Relaxed structures: In0.25Al0.125Ga0.625As/Al0.1875Ga0.8125As0.75Sb0.25 on GaAs(001)

Each layer is strained to the substrate's lattice, and an alloy is one quasirandom cell.

A superlattice of the two layers (Al9As42Ga32In7Sb6), relaxed in r2SCAN:
96
Lattice="7.9917 0 0 0 7.9917 0 0 0 35.2339" pbc="T T T"
Ga 0.049 4.038 0.67
In 0.023 7.97 0.669
Al 3.952 4.111 0.804
In 3.972 7.872 0.77
As 6.038 4.121 2.083
As 1.954 4.021 2.225
As 6.025 7.879 2.3
As 1.966 7.986 2.396
Al 1.967 2.048 3.707
In 6.021 2.064 3.671
Ga 6.05 5.937 3.717
Ga 1.95 5.957 3.736
As 3.906 2.108 5.143
As 4.006 5.89 5.067
As 7.99 5.982 5.214
As 0.084 2.004 5.25
Ga 0.01 3.999 6.638
Ga 3.985 4.016 6.613
In 3.99 7.976 6.613
Ga 0.01 7.984 6.655
As 2.002 4.01 8.037
As 5.99 3.997 8.023
As 6.078 0.005 8.152
As 1.916 7.989 8.166
Ga 6.01 2.046 9.504
Ga 1.984 2.051 9.502
Ga 1.983 5.952 9.496
Ga 6.012 5.952 9.497
As 0.001 2.104 10.936
As 3.996 2.089 10.896
As 0.012 5.892 10.914
As 3.987 5.909 10.875
Ga 0.008 4.013 12.444
Al 3.985 4.012 12.394
In 0.029 7.98 12.441
In 3.969 7.983 12.424
As 5.976 4.077 13.816
As 2.015 3.984 13.87
As 5.988 7.901 14.009
As 2.007 0.013 14.111
In 5.99 2.044 15.436
Al 1.999 2.067 15.417
Ga 2.014 5.924 15.38
Ga 5.981 5.94 15.401
As 0.013 5.939 16.782
As 3.985 5.945 16.841
As 0.106 2.045 16.934
As 3.888 2.047 16.944
Ga 0.085 7.934 18.188
Ga 3.899 7.967 18.234
Ga 0.009 4.051 18.329
Ga 3.985 4.023 18.373
As 1.971 7.942 19.716
Sb 6.01 7.976 19.735
As 1.976 4.038 19.764
As 6.015 4.033 19.775
Al 1.907 1.986 21.076
Al 6.118 2.102 21.239
Ga 1.993 5.997 21.213
Ga 5.995 5.928 21.323
As 0.075 2.01 22.68
Sb 3.956 1.999 22.663
As 0.043 5.98 22.688
As 3.949 5.976 22.69
Ga 0.103 3.998 24.12
Ga 0.082 7.986 24.097
Ga 3.887 4.071 24.19
Ga 3.904 7.898 24.175
As 1.976 7.977 25.646
As 1.979 4.003 25.661
Sb 6.005 4.007 25.667
Sb 6.007 7.975 25.662
Al 1.995 2 27.07
Ga 1.984 5.984 27.082
Ga 5.991 1.99 27.268
Ga 6.005 5.996 27.289
As 0.055 2.001 28.584
As 3.936 1.999 28.582
As 0.06 5.984 28.584
As 3.937 5.988 28.587
Ga 0.028 4.008 30.005
Ga 3.97 3.991 30.018
Ga 0.101 7.973 29.972
Ga 3.888 7.99 29.997
As 1.988 3.987 31.444
As 6.006 4.009 31.407
As 1.98 7.974 31.508
Sb 6.005 7.98 31.489
Al 1.914 2.015 32.871
Al 6.099 2.138 32.944
Ga 1.998 5.945 32.9
Ga 5.987 5.872 32.992
As 0.032 5.897 34.345
As 0.032 2.109 34.406
Sb 3.983 2.092 34.429
As 3.957 5.871 34.368
